Relaxed point defects in SiGeZn2Ag2Li2O8 (P1)

Each is one defect in a periodic cell, named by the atoms that it adds and removes. Nearby atoms may have rearranged, and its site needn't be the most stable one. Unless it was free, the lattice is the bulk crystal's, which may come from another functional.

One interstitial Si atom (Ag8Ge4Li8O32Si5Zn8, charge +3, atomic moments summing to 0.6 μB), loosely relaxed in r2SCAN:
65
Lattice="6.7942 5.3114 5.2354 -6.8047 5.3234 -5.2341 -6.8178 -5.31 5.2409" pbc="T T T"
O -5.994 3.933 -3.714
Li -4.36 3.549 -2.63
Zn -7.658 3.712 -2.593
O -2.678 1.306 -0.938
O -9.492 1.435 -0.837
O -4.733 3.51 -0.753
O -2.474 6.663 -0.831
O -7.344 3.689 -0.645
O -12.904 0.566 -0.369
O -5.848 5.939 -0.353
Li -7.604 1.792 -0.324
O -6.029 0.573 -0.075
Li -0.925 1.721 -0.109
Si -5.954 4.332 -0.054
Zn -4.349 1.724 -0.008
Zn -4.324 7.11 0.026
Ag -2.72 4.18 0.094
Li 0.652 7.314 1.193
O 0.709 4.197 1.523
O -6.036 -1.445 1.628
O -5.966 4.085 1.576
O -1.087 1.822 1.802
O -10.812 1.87 1.787
O -3.901 1.89 1.904
O -3.91 7.164 1.9
Zn -7.738 3.845 2.142
O -2.536 -0.722 2.218
O -0.969 7.105 2.162
O -9.448 -0.808 2.346
O -2.542 4.633 2.37
Ag -5.616 0.661 2.526
Ge -9.532 0.936 2.528
Ge -2.483 1.029 2.529
O -7.813 1.765 2.529
Li 2.398 3.567 2.543
Zn -7.717 -1.818 2.558
Li -4.287 -1.72 2.578
Ag 0.822 0.905 2.603
Zn -0.862 3.61 2.584
Li -4.304 3.672 2.553
Ge -2.514 6.383 2.647
Ag 1.031 5.878 2.986
Si -7.701 1.791 4.22
O -2.392 1.179 4.296
O -7.486 -1.733 4.501
O -4.888 -1.515 4.463
O -4.695 3.616 4.46
O -0.566 3.585 4.536
O 2.046 3.55 4.507
O -7.298 3.344 4.553
O -6.579 0.766 4.862
Zn -4.507 -3.46 5.06
Ag -2.728 -1.058 5.169
Si -6.246 -0.931 5.158
Li -0.745 1.696 5.162
Zn -3.688 2.175 5.181
Si -5.986 4.292 5.174
Ag 4.091 4.404 5.182
Ag -2.513 4.581 5.221
Si 0.75 4.222 5.266
O -4.154 1.728 7.007
O -1.289 1.711 7.04
O -2.675 -0.789 7.602
Ge -2.708 0.99 7.8
Ag 0.827 1.05 7.798

One interstitial Ge atom (Ag8Ge5Li8O32Si4Zn8, charge +4), loosely relaxed in r2SCAN:
65
Lattice="6.7942 5.3114 5.2354 -6.8047 5.3234 -5.2341 -6.8178 -5.31 5.2409" pbc="T T T"
O -5.947 3.921 -3.698
Zn -7.652 3.738 -2.708
Li -4.286 3.579 -2.615
O -9.338 1.48 -1.039
O -2.646 1.325 -0.943
O -4.729 3.531 -0.759
O -7.331 3.587 -0.803
O -2.768 6.506 -0.726
O -5.999 5.895 -0.399
Ge -1.059 7.105 -0.428
O -12.749 0.631 -0.307
Li -7.589 1.784 -0.294
O -6.022 0.62 -0.162
Zn -11.128 1.886 -0.188
Li -0.858 1.735 -0.098
Si -6.02 4.283 -0.102
Zn -4.339 1.746 -0.015
Ag -2.666 4.03 0.046
Li 0.915 7.323 1.239
O -6.051 4.007 1.521
O -1.245 7.21 1.464
O -6.043 -1.322 1.63
O 0.752 4.109 1.563
O -10.694 1.812 1.785
O -1.103 1.801 1.807
O -3.922 1.861 1.895
O -4.092 7.137 1.916
O -2.55 -0.745 2.183
O -9.394 -0.764 2.278
O -2.521 4.644 2.286
Ge -2.507 1.002 2.518
Li 2.479 3.506 2.529
Li -4.342 3.65 2.503
Zn -7.678 3.756 2.46
Ge -2.602 6.391 2.46
Zn -7.675 -1.776 2.577
Li -4.337 -1.674 2.588
Ag -5.745 0.835 2.589
Ag 0.864 0.966 2.569
Zn -0.867 3.582 2.595
Ge -9.479 0.934 2.676
O -7.874 1.757 2.836
Ag 1.099 5.756 2.95
O -2.409 1.15 4.283
O -7.404 -1.709 4.507
O -4.787 -1.542 4.516
O -4.691 3.613 4.455
O 1.988 3.553 4.497
O -7.332 3.55 4.578
O -0.609 3.628 4.553
O -6.386 0.748 4.979
Li -0.79 1.71 5.144
Ag -2.602 -1.071 5.208
Si -6.148 -0.946 5.193
Zn -3.687 2.159 5.154
Si -5.942 4.343 5.199
Ag 3.98 4.431 5.167
Ag -2.572 4.623 5.163
Zn 2.246 1.777 5.285
Si 0.715 4.275 5.265
O -4.102 1.734 7.012
O -1.271 1.772 7.03
O -2.629 -0.775 7.589
Ag 0.689 0.924 7.845
Ge -2.655 0.998 7.795

One interstitial Ge atom (Ag8Ge5Li8O32Si4Zn8, charge +2), loosely relaxed in r2SCAN:
65
Lattice="6.7942 5.3114 5.2354 -6.8047 5.3234 -5.2341 -6.8178 -5.31 5.2409" pbc="T T T"
O -5.921 3.939 -3.634
Zn -7.51 3.638 -2.569
Li -4.262 3.583 -2.613
O -2.513 1.55 -0.968
O -9.354 1.114 -0.867
O -2.685 6.788 -0.896
O -7.253 3.484 -0.671
O -4.623 3.596 -0.66
O -5.881 0.612 -0.401
O -12.806 0.461 -0.338
O -6.038 5.854 -0.324
Ge -0.811 6.734 -0.171
Zn -4.292 1.745 -0.059
Li -0.752 1.768 -0.095
Ag -2.451 4.248 -0.088
Zn -4.52 6.974 -0.114
Zn -11.117 1.481 -0.046
Li -7.614 1.661 -0.043
Si -5.964 4.243 0.004
Li -2.767 8.254 1.146
O -5.947 -1.195 1.585
O -5.963 4.015 1.627
O 0.911 4.037 1.587
O -1.153 1.763 1.781
O -1.315 7.157 1.793
O -10.869 1.741 1.888
O -4.01 1.652 1.883
O -8.009 1.835 1.88
O -3.989 7.043 1.862
O -2.455 -0.834 2.156
O -2.505 4.463 2.251
O -9.328 -0.721 2.394
Ge -2.53 0.929 2.521
Zn -0.736 3.533 2.548
Zn -7.632 3.657 2.546
Ag 0.829 6.256 2.536
Zn -7.562 -1.649 2.576
Ag 0.763 0.873 2.6
Ge -9.421 1.033 2.577
Li -4.293 3.477 2.551
Li 2.536 3.575 2.598
Ge -2.626 6.173 2.632
Li -4.455 -1.77 2.681
Ag -6.096 0.986 2.704
O -2.42 1.154 4.273
O -7.137 -1.716 4.501
O -4.671 3.486 4.497
O -0.397 3.58 4.487
O -4.55 -2.029 4.565
O -7.334 3.402 4.617
O 2.237 3.557 4.631
O -5.434 0.401 4.799
Ag 4.26 4.715 4.94
Zn -4.057 1.721 5.145
Li -0.796 1.727 5.133
Si -5.766 -1.153 5.202
Ag -2.557 -1.116 5.222
Si -5.956 4.17 5.228
Si 0.887 4.319 5.197
Ag -2.514 4.136 5.27
O -1.125 1.883 7.026
O -3.986 1.832 7.084
O -2.502 -0.655 7.605
Ge -2.531 1.129 7.776
Ag 0.754 0.908 7.868

One interstitial Ge atom (Ag8Ge5Li8O32Si4Zn8, charge +3, atomic moments summing to 0.7 μB), loosely relaxed in r2SCAN:
65
Lattice="6.7942 5.3114 5.2354 -6.8047 5.3234 -5.2341 -6.8178 -5.31 5.2409" pbc="T T T"
O -5.954 3.937 -3.72
Zn -7.661 3.722 -2.714
Li -4.295 3.586 -2.624
O -9.347 1.47 -1.011
O -2.649 1.325 -0.932
O -4.735 3.532 -0.768
O -7.334 3.582 -0.806
O -2.829 6.428 -0.761
O -6.025 5.896 -0.385
Ge -1.084 7.11 -0.43
O -12.745 0.666 -0.306
Li -7.599 1.783 -0.259
Zn -11.135 1.892 -0.19
O -6.031 0.614 -0.14
Li -0.855 1.742 -0.091
Si -6.026 4.281 -0.106
Zn -4.346 1.747 -0.019
Ag -2.66 4.056 0.048
Zn -4.549 7.089 0.035
Li 0.887 7.335 1.247
O -6.051 4.001 1.513
O -6.033 -1.345 1.634
O 0.762 4.099 1.569
O -1.197 7.186 1.563
O -10.716 1.818 1.771
O -1.105 1.797 1.816
O -3.93 1.861 1.89
O -4.068 7.131 1.911
O -2.56 -0.742 2.191
O -9.401 -0.79 2.256
O -2.529 4.631 2.311
Ge -2.516 1.003 2.518
Li 2.474 3.506 2.535
Li -4.342 3.653 2.5
Zn -7.69 3.754 2.453
Ge -2.585 6.384 2.487
Zn -7.675 -1.765 2.586
Li -4.333 -1.691 2.585
Ag -5.759 0.828 2.609
Ag 0.877 0.966 2.576
Zn -0.862 3.583 2.593
Ge -9.504 0.916 2.653
O -7.908 1.758 2.773
Ag 1.116 5.774 2.957
O -2.424 1.165 4.283
O -4.679 3.645 4.445
O -7.383 -1.712 4.516
O -4.771 -1.541 4.511
O -7.308 3.613 4.521
O 2.003 3.563 4.504
O -0.593 3.616 4.553
O -6.332 0.744 4.976
Ag 4.055 4.377 5.139
Ag -2.593 -1.065 5.211
Si -6.125 -0.94 5.198
Li -0.807 1.714 5.157
Zn -3.724 2.158 5.151
Si -5.94 4.374 5.178
Ag -2.566 4.61 5.157
Si 0.724 4.269 5.272
O -4.108 1.756 7.021
O -1.271 1.776 7.042
O -2.648 -0.758 7.575
Ag 0.711 0.923 7.827
Ge -2.661 1.009 7.802

O in place of one Li atom (Ag8Ge4Li7O33Si4Zn8, charge +1), loosely relaxed in r2SCAN:
64
Lattice="6.7942 5.3114 5.2354 -6.8047 5.3234 -5.2341 -6.8178 -5.31 5.2409" pbc="T T T"
O -6.008 4.13 -3.598
Li -4.351 3.646 -2.684
Zn -7.606 3.585 -2.637
O -2.598 1.258 -0.909
O -9.408 1.268 -0.822
O -4.71 3.573 -0.76
O -2.607 6.571 -0.84
O -7.332 3.619 -0.674
O -5.952 0.63 -0.257
O -12.783 0.657 -0.304
O -5.986 5.928 -0.309
Zn -4.336 1.759 -0.09
Li -7.663 1.725 -0.006
Zn -11.147 1.771 -0.032
Li -0.839 1.78 -0.028
Si -5.98 4.313 -0.043
Ag -2.62 4.277 0.032
Zn -4.34 6.955 -0.002
Li -0.868 7.003 0.033
O -5.896 4.062 1.574
O 0.717 4.066 1.582
O -6.078 -1.139 1.738
O -4.01 1.787 1.846
O -10.853 1.719 1.869
O -7.995 1.81 1.905
O -1.184 1.805 1.887
O -4.027 7.055 1.948
O -1.176 7.098 1.936
O -2.534 -0.771 2.066
O -9.41 -0.712 2.3
O -2.553 4.55 2.381
Ge -2.597 0.982 2.533
Li -4.401 -1.767 2.555
Zn -7.708 -1.613 2.63
Ge -9.428 1.051 2.632
Ag 0.832 1.143 2.642
Li -4.276 3.598 2.577
Zn -0.81 3.617 2.634
Ag -5.966 1.009 2.691
Zn -7.338 3.454 2.667
Ag 0.839 6.108 2.678
Ge -2.589 6.308 2.658
O 3.752 3.901 3.068
O -2.644 1.185 4.303
O -7.34 -1.715 4.534
O -4.712 -1.706 4.549
O -4.778 3.574 4.554
O -0.468 3.606 4.6
O -7.391 3.688 4.613
O -6.01 0.628 4.941
O 2.137 3.545 4.909
Ag -2.621 -1.149 5.076
Zn -4.365 1.707 5.13
Ag 4.132 4.168 5.095
Si -6.039 -0.999 5.231
Li -0.855 1.734 5.154
Ag -2.626 4.228 5.193
Si -6.021 4.371 5.272
Si 0.786 4.346 5.354
O -4.049 1.78 7.078
O -1.184 1.887 7.059
O -2.211 -0.641 7.441
Ge -2.588 1.169 7.811
Ag 0.742 0.959 7.882

O in place of one Li atom (Ag8Ge4Li7O33Si4Zn8, charge -1), loosely relaxed in r2SCAN:
64
Lattice="6.7942 5.3114 5.2354 -6.8047 5.3234 -5.2341 -6.8178 -5.31 5.2409" pbc="T T T"
O -5.999 4.085 -3.634
Li -4.338 3.606 -2.675
Zn -7.598 3.589 -2.638
O -9.414 1.292 -0.851
O -2.558 1.431 -0.858
O -2.605 6.595 -0.861
O -4.694 3.548 -0.754
O -7.295 3.571 -0.688
O -12.8 0.609 -0.337
O -5.969 0.612 -0.253
O -5.981 5.9 -0.259
Zn -11.172 1.736 -0.051
Zn -4.324 1.712 -0.052
Li -7.673 1.735 -0.018
Li -0.844 1.783 -0.016
Si -5.97 4.272 -0.034
Ag -2.659 4.285 0.04
Zn -4.333 7.025 -0.044
Li -0.87 7.044 0.004
O -5.866 3.987 1.575
O 0.706 4.042 1.571
O -6.093 -1.188 1.702
O -10.861 1.666 1.837
O -7.994 1.752 1.895
O -3.998 1.76 1.895
O -1.175 1.786 1.902
O -4.028 7.043 1.924
O -1.16 7.085 1.923
O -2.542 -0.771 2.341
O -9.422 -0.738 2.36
O -2.548 4.55 2.369
Li -4.393 -1.767 2.532
Zn -7.719 -1.665 2.642
Ge -9.441 1.025 2.621
Ge -2.576 0.99 2.618
Zn -7.409 3.465 2.63
Li -4.268 3.57 2.606
Zn -0.811 3.597 2.645
Ge -2.584 6.309 2.635
Ag -5.978 0.97 2.684
Ag 0.83 1.089 2.712
Ag 0.882 6.094 2.669
O 3.651 4.573 2.854
O -2.605 1.29 4.365
O -4.805 -1.782 4.483
O -4.71 3.569 4.545
O -7.391 -1.668 4.554
O -7.311 3.573 4.557
O -0.524 3.604 4.595
O 2.096 3.539 4.798
O -5.965 0.616 4.949
Ag -2.729 -1.16 5.048
Si -6.055 -1.01 5.223
Zn -4.33 1.719 5.192
Si -6.006 4.312 5.227
Ag 4.189 4.344 5.23
Li -0.89 1.735 5.251
Ag -2.626 4.289 5.278
Si 0.78 4.304 5.31
O -1.975 -0.654 7.096
O -4.029 1.818 7.119
O -1.233 1.867 7.153
Ag 0.722 0.933 7.831
Ge -2.635 1.038 7.881

O in place of one Li atom (Ag8Ge4Li7O33Si4Zn8, charge -3), loosely relaxed in r2SCAN:
64
Lattice="6.7942 5.3114 5.2354 -6.8047 5.3234 -5.2341 -6.8178 -5.31 5.2409" pbc="T T T"
O -5.949 4.117 -3.686
Zn -7.611 3.648 -2.722
Li -4.269 3.675 -2.687
O -2.731 6.51 -0.977
O -2.563 1.299 -0.858
O -9.518 1.394 -0.911
O -7.279 3.581 -0.789
O -4.663 3.561 -0.747
O -5.969 5.899 -0.361
Li -7.598 1.527 -0.331
Zn -11.171 1.769 -0.101
Si -5.979 4.28 -0.09
O -5.811 0.555 -0.014
Zn -4.279 1.737 -0.02
Li -0.847 1.847 -0.001
Ag -2.5 4.366 -0.007
Zn -4.312 6.991 0.025
O -6.035 4.032 1.52
O 0.905 3.984 1.501
O -1.562 7.548 1.511
O -5.883 -1.423 1.657
O -10.857 1.778 1.843
O -8.032 1.815 1.786
O -4.029 1.88 1.944
O -1.182 2.016 1.913
O -4.039 6.99 1.931
O -9.318 -0.75 2.207
O -2.761 4.582 2.204
O -2.513 -0.575 2.348
Ag 0.994 6.545 2.434
Zn -7.595 -1.688 2.541
Ge -9.423 1.007 2.532
Zn -7.674 3.598 2.508
Li -4.387 3.679 2.537
Li -4.191 -1.806 2.558
Ag -6.079 0.913 2.612
Ag 0.739 1.037 2.616
Ge -2.564 1.166 2.628
Li 2.462 3.57 2.563
Zn -0.802 3.888 2.625
Ge -2.388 6.342 2.558
O -0.717 5.778 3.185
O -4.643 -1.745 4.438
O -2.554 1.389 4.397
O -7.287 3.844 4.368
O -7.254 -1.661 4.473
O 2.147 3.525 4.514
O -4.689 3.677 4.519
O -0.426 3.513 4.652
O -5.765 0.596 4.845
O -6.009 -4.599 4.994
Ag -2.515 4.413 5.048
Ag -2.562 -1.055 5.138
Zn -4.31 1.838 5.137
Si -5.908 -0.997 5.155
Li -0.821 1.739 5.237
Si -6.008 4.399 5.173
Ag 4.277 3.851 5.289
Si 0.893 4.243 5.288
O -3.905 1.903 7.095
O -1.143 1.765 7.159
O -2.61 -0.722 7.493
Ag 0.846 0.933 7.899
Ge -2.57 1.011 7.874

O in place of one Li atom (Ag8Ge4Li7O33Si4Zn8, charge +2, atomic moments summing to 0.9 μB), loosely relaxed in r2SCAN:
64
Lattice="6.7942 5.3114 5.2354 -6.8047 5.3234 -5.2341 -6.8178 -5.31 5.2409" pbc="T T T"
O -6.024 4.231 -3.581
Li -4.356 3.651 -2.687
Zn -7.597 3.581 -2.644
O -2.6 1.255 -0.901
O -9.373 1.247 -0.83
O -4.708 3.562 -0.765
O -2.603 6.559 -0.82
O -7.334 3.623 -0.688
O -5.966 5.941 -0.477
O -5.945 0.633 -0.274
Zn -11.106 1.728 -0.079
Zn -4.335 1.761 -0.078
Si -5.978 4.34 -0.095
Li -7.644 1.727 0.001
Li -0.873 1.756 -0.039
Ag -2.624 4.247 0.014
Zn -4.35 6.945 -0.004
Li -0.868 6.992 0.027
O -5.918 4.146 1.538
O 0.72 3.978 1.622
O -6.085 -1.097 1.762
O -10.818 1.638 1.852
O -7.99 1.813 1.931
O -4.004 1.783 1.866
O -4.013 7.068 1.944
O -1.144 7.081 1.939
O -1.18 1.799 1.95
O -2.531 -0.781 2.066
O -9.384 -0.746 2.317
Ag 0.842 1.403 2.407
O -2.579 4.557 2.36
Li -4.403 -1.761 2.556
Ge -2.614 0.956 2.569
Zn -7.345 3.496 2.642
Li -4.3 3.615 2.572
Ag 0.827 6.049 2.648
Ge -2.579 6.314 2.646
Zn -7.689 -1.658 2.651
Ge -9.388 1.005 2.666
Ag -5.968 1.036 2.714
Zn -0.88 3.661 2.683
O 3.706 3.926 3.096
O -2.657 1.172 4.331
O -7.33 -1.752 4.562
O -4.693 -1.734 4.582
O -4.79 3.575 4.576
O -0.458 3.605 4.62
O -7.399 3.709 4.608
O -5.977 -4.644 4.918
O -6.007 0.586 4.993
O 2.143 3.546 4.953
Ag -2.604 -1.165 5.081
Li -0.847 1.721 5.143
Ag 4.133 4.161 5.102
Si -6.028 -1.042 5.248
Zn -4.374 1.708 5.15
Ag -2.633 4.212 5.211
Si -6.031 4.394 5.273
Si 0.79 4.36 5.374
O -4.074 1.761 7.101
O -1.195 1.865 7.052
O -2.246 -0.657 7.456
Ge -2.599 1.163 7.819
Ag 0.754 1.007 7.857

O in place of one Li atom (Ag8Ge4Li7O33Si4Zn8, charge -2, atomic moments summing to 0.9 μB), loosely relaxed in r2SCAN:
64
Lattice="6.7942 5.3114 5.2354 -6.8047 5.3234 -5.2341 -6.8178 -5.31 5.2409" pbc="T T T"
O -5.947 4.117 -3.692
Zn -7.598 3.735 -2.693
Li -4.264 3.658 -2.689
O -2.715 6.516 -0.965
O -2.554 1.295 -0.857
O -9.551 1.388 -0.908
O -7.286 3.559 -0.772
O -4.671 3.555 -0.747
O -5.989 5.888 -0.363
Li -7.62 1.574 -0.278
O -5.78 0.574 -0.151
Zn -11.196 1.786 -0.073
Si -5.983 4.267 -0.08
Zn -4.248 1.744 -0.008
Li -0.844 1.829 -0.038
Ag -2.509 4.345 -0.022
Zn -4.355 6.966 -0.036
O -6.029 4.048 1.535
O 0.889 4.067 1.534
O -5.907 -1.334 1.643
O -1.387 7.458 1.597
O -8.044 1.82 1.775
O -10.87 1.789 1.864
O -1.193 1.989 1.882
O -3.97 7.1 1.871
O -4.041 1.846 1.954
O -9.333 -0.743 2.205
O -2.798 4.584 2.193
O -2.519 -0.611 2.324
Ag 0.845 6.533 2.358
Zn -7.602 -1.672 2.549
Ge -9.428 1.011 2.537
Zn -7.675 3.608 2.504
Li -4.237 -1.738 2.573
Ag -6.11 0.957 2.638
Ag 0.729 1.031 2.609
Ge -2.567 1.135 2.614
Li -4.402 3.646 2.557
Li 2.475 3.583 2.578
Zn -0.834 3.828 2.611
Ge -2.452 6.326 2.578
O -0.782 5.74 3.207
O -2.529 1.367 4.378
O -7.266 3.797 4.374
O -4.65 -1.73 4.467
O -7.251 -1.642 4.485
O -4.658 3.674 4.529
O -0.384 3.511 4.61
O 2.2 3.528 4.552
O -6.003 -4.613 4.948
O -5.756 0.627 4.865
Zn -4.265 1.838 5.142
Ag -2.471 4.41 5.059
Ag -2.568 -1.051 5.164
Si -5.913 -0.965 5.17
Li -0.817 1.744 5.236
Si -5.989 4.39 5.163
Ag 4.368 3.669 5.336
Si 0.92 4.269 5.261
O -3.966 1.852 7.121
O -1.157 1.785 7.159
O -2.601 -0.722 7.504
Ge -2.578 1.012 7.878
Ag 0.891 0.975 7.85

O in place of one Ag atom (Ag7Ge4Li8O33Si4Zn8, charge -1), loosely relaxed in r2SCAN:
64
Lattice="6.7942 5.3114 5.2354 -6.8047 5.3234 -5.2341 -6.8178 -5.31 5.2409" pbc="T T T"
O -5.911 3.979 -3.689
Zn -7.541 3.8 -2.672
Li -4.313 3.633 -2.642
O -2.513 1.282 -0.879
O -2.555 6.611 -0.852
O -9.399 1.326 -0.833
O -4.631 3.537 -0.684
O -7.252 3.625 -0.711
O -12.738 0.618 -0.336
O -5.873 0.633 -0.278
O -5.874 5.9 -0.183
Li -0.75 1.73 -0.113
Zn -4.314 7.03 -0.074
Zn -11.144 1.726 0.05
Zn -4.217 1.723 0.004
Li -7.625 1.779 -0.017
Si -5.925 4.291 -0.007
Ag -2.558 4.295 0.003
Li -0.84 7.104 -0.009
O -5.975 -1.238 1.612
O -5.943 3.938 1.602
O 0.853 4.104 1.596
O -1.226 1.978 1.786
O -7.969 1.799 1.905
O -3.901 1.758 1.945
O -4.014 7.128 1.904
O -1.176 7.218 1.915
O -10.831 1.789 1.952
O -2.598 -0.777 2.334
O -9.335 -0.73 2.343
O -2.513 4.648 2.334
Zn -7.614 -1.689 2.575
Li -4.333 -1.731 2.6
Ge -9.403 1.032 2.626
Ag -5.947 1.011 2.631
Li 2.47 3.54 2.601
Zn -7.614 3.628 2.578
Li -4.257 3.573 2.585
Zn -0.762 3.761 2.607
Ge -2.578 6.412 2.638
Ge -2.506 0.953 2.733
Ag 0.761 6.341 2.677
O -0.56 1.01 2.826
O -7.285 -1.699 4.534
O -2.671 1.281 4.464
O -7.293 3.628 4.519
O -4.674 3.584 4.493
O -0.477 3.664 4.535
O -4.682 -1.749 4.557
O 2.139 3.569 4.558
O -5.973 0.631 4.932
Li -0.739 1.68 4.986
Ag -2.562 -1.102 5.237
Si -5.971 -0.988 5.216
Zn -4.378 1.774 5.245
Si -5.963 4.313 5.205
Ag -2.601 4.28 5.246
Si 0.853 4.322 5.231
Ag 4.237 4.275 5.242
O -1.173 1.821 7.087
O -4.02 1.787 7.182
O -2.543 -0.741 7.566
Ag 0.79 0.882 7.823
Ge -2.565 1.021 7.833

O in place of one Ag atom (Ag7Ge4Li8O33Si4Zn8, charge -3), loosely relaxed in r2SCAN:
64
Lattice="6.7942 5.3114 5.2354 -6.8047 5.3234 -5.2341 -6.8178 -5.31 5.2409" pbc="T T T"
O -5.866 3.994 -3.68
Li -4.298 3.565 -2.63
Zn -7.455 4.177 -2.548
O -2.552 1.192 -0.968
O -2.504 6.549 -0.839
O -9.373 1.428 -0.742
O -4.574 3.499 -0.644
O -7.18 3.61 -0.614
O -5.846 0.582 -0.308
O -12.751 0.652 -0.312
Li -0.86 1.771 -0.13
Li -7.592 1.796 0.004
O -5.735 5.869 -0.047
Zn -4.213 7.039 0.013
Zn -4.148 1.691 0.09
Zn -11.139 1.765 0.071
Si -5.841 4.258 0.071
Li -0.837 7.136 0.086
Ag -2.508 4.326 0.2
O -1.787 2.336 1.379
O -5.96 -1.308 1.567
O 0.867 4.013 1.589
O -5.89 3.911 1.68
O -7.977 1.774 1.925
O -4.097 1.614 2.024
O -10.836 1.743 1.989
O -3.965 7.186 1.978
O -1.155 7.341 1.991
O -9.331 -0.769 2.294
O -2.628 -0.708 2.299
Zn -7.614 -1.745 2.52
O -2.48 4.72 2.52
Li -4.285 -1.654 2.605
Ge -9.401 0.979 2.636
Ge -2.398 1.086 2.603
Zn -0.636 3.251 2.588
Li -4.183 3.511 2.609
Li 2.508 3.513 2.584
Zn -7.592 3.602 2.587
Ag -6.034 0.899 2.693
Ag 0.717 6.312 2.661
Ge -2.512 6.477 2.726
O -0.631 0.862 3.035
O -7.235 -1.712 4.449
O -2.739 1.388 4.385
O 2.203 3.535 4.534
O -7.281 3.644 4.532
O -4.678 3.625 4.498
O -0.404 3.572 4.496
O -4.646 -1.71 4.57
Li -0.693 1.528 4.877
O -6.028 0.62 5.016
Ag -2.505 -0.912 5.084
Ag -2.519 4.251 5.135
Si -5.975 -1.013 5.22
Zn -4.417 1.773 5.171
Si -5.954 4.342 5.223
Si 0.895 4.274 5.189
Ag 4.268 4.298 5.313
O -1.172 1.756 7.042
O -4.041 1.736 7.124
O -2.525 -0.803 7.482
Ag 0.839 0.896 7.835
Ge -2.586 0.959 7.757

O in place of one Ag atom (Ag7Ge4Li8O33Si4Zn8, charge -2, atomic moments summing to 0.9 μB), loosely relaxed in r2SCAN:
64
Lattice="6.7942 5.3114 5.2354 -6.8047 5.3234 -5.2341 -6.8178 -5.31 5.2409" pbc="T T T"
O -5.865 3.944 -3.696
Li -4.295 3.582 -2.635
Zn -7.511 4.001 -2.623
O -2.528 1.235 -0.925
O -9.376 1.383 -0.768
O -2.526 6.502 -0.801
O -7.197 3.607 -0.663
O -4.581 3.521 -0.65
O -12.724 0.625 -0.307
O -5.872 0.597 -0.312
Li -0.767 1.729 -0.097
O -5.793 5.88 -0.09
Zn -4.202 1.68 0.025
Li -7.605 1.787 0.017
Si -5.871 4.268 0.042
Zn -4.249 7.03 -0.014
Zn -11.129 1.741 0.097
Ag -2.478 4.15 0.147
Li -0.827 7.12 0.051
O -1.542 2.252 1.538
O -5.972 -1.267 1.588
O -5.922 3.914 1.649
O 0.863 4.081 1.602
O -10.825 1.746 2.008
O -4.005 1.702 1.959
O -7.971 1.761 1.952
O -3.998 7.176 1.959
O -1.17 7.336 1.971
O -9.329 -0.775 2.321
O -2.675 -0.73 2.308
O -2.487 4.733 2.42
Zn -7.609 -1.737 2.542
Li -4.33 -1.674 2.614
Ge -2.425 1.041 2.628
Li -4.235 3.537 2.593
Li 2.483 3.515 2.598
Zn -7.608 3.602 2.584
Zn -0.758 3.662 2.601
Ge -9.397 0.973 2.669
Ag -5.96 0.965 2.661
Ag 0.739 6.357 2.651
Ge -2.544 6.491 2.697
O -0.61 0.732 2.948
O -2.673 1.363 4.389
O -7.229 -1.702 4.48
O -7.282 3.634 4.526
O -4.663 3.601 4.475
O -0.441 3.605 4.516
O -4.64 -1.734 4.594
O 2.175 3.543 4.552
Li -0.695 1.594 4.887
O -5.981 0.633 4.975
Ag -2.51 -0.959 5.136
Si -5.952 -0.992 5.225
Zn -4.364 1.773 5.19
Si -5.943 4.313 5.211
Ag -2.564 4.275 5.204
Si 0.875 4.289 5.208
Ag 4.265 4.289 5.295
O -4.016 1.747 7.14
O -1.161 1.77 7.063
O -2.533 -0.784 7.521
Ag 0.818 0.876 7.842
Ge -2.566 0.977 7.794

O in place of one Zn atom (Ag8Ge4Li8O33Si4Zn7, charge +2), loosely relaxed in r2SCAN:
64
Lattice="6.7942 5.3114 5.2354 -6.8047 5.3234 -5.2341 -6.8178 -5.31 5.2409" pbc="T T T"
O -5.742 4.182 -3.464
Zn -7.485 3.612 -2.74
Li -4.131 3.594 -2.68
O -2.562 1.02 -0.933
O -4.575 3.536 -0.796
O -2.646 6.559 -0.75
O -9.392 1.242 -0.748
O -7.21 3.604 -0.75
O -5.93 0.682 -0.293
O -5.891 5.888 -0.281
O -12.75 0.628 -0.249
Li -7.589 1.796 -0.16
O -0.474 8.864 -0.23
Zn -4.226 1.711 -0.087
Li -0.81 1.702 -0.057
Si -5.865 4.254 -0.052
Zn -11.149 1.744 0.01
Ag -2.553 4.185 0.005
Zn -4.368 7.035 0.141
Li -0.804 6.99 0.073
O -5.787 3.913 1.523
O 0.804 4.161 1.589
O -5.974 -1.069 1.687
O -3.975 1.731 1.861
O -1.169 1.861 1.853
O -10.916 1.831 1.98
O -1.187 7.091 1.991
O -8.244 2.376 2.11
O -4.094 7.05 2.065
O -2.46 -0.77 2.248
O -9.166 -0.546 2.2
O -2.532 4.573 2.377
Ag -6.142 1.418 2.49
Zn -7.56 -1.686 2.608
Li -4.369 -1.724 2.603
Ge -2.537 0.994 2.566
Li -4.235 3.555 2.57
Li 2.321 3.589 2.611
Zn -0.79 3.66 2.595
Ag 0.881 6.346 2.635
Ag 0.698 0.979 2.722
Ge -9.522 1.097 2.735
Ag -6.1 5.703 2.708
Ge -2.61 6.323 2.709
O -8.505 3.628 2.773
O -2.565 1.256 4.337
O -7.294 -1.722 4.553
O -4.666 -1.728 4.581
O -4.687 3.585 4.612
O -0.412 3.624 4.581
O 2.189 3.622 4.688
O -5.963 0.628 4.81
Ag -2.52 -1.197 4.863
Zn -4.337 1.68 5.119
Ag 4.294 3.987 5.128
Ag -2.56 4.095 5.081
Si -5.987 -0.966 5.2
Li -0.768 1.691 5.222
Si 0.854 4.393 5.302
Si -5.93 4.342 5.389
O -3.923 1.751 7.061
O -2.715 -0.809 7.189
O -1.069 1.769 7.173
Ge -2.517 0.978 7.777
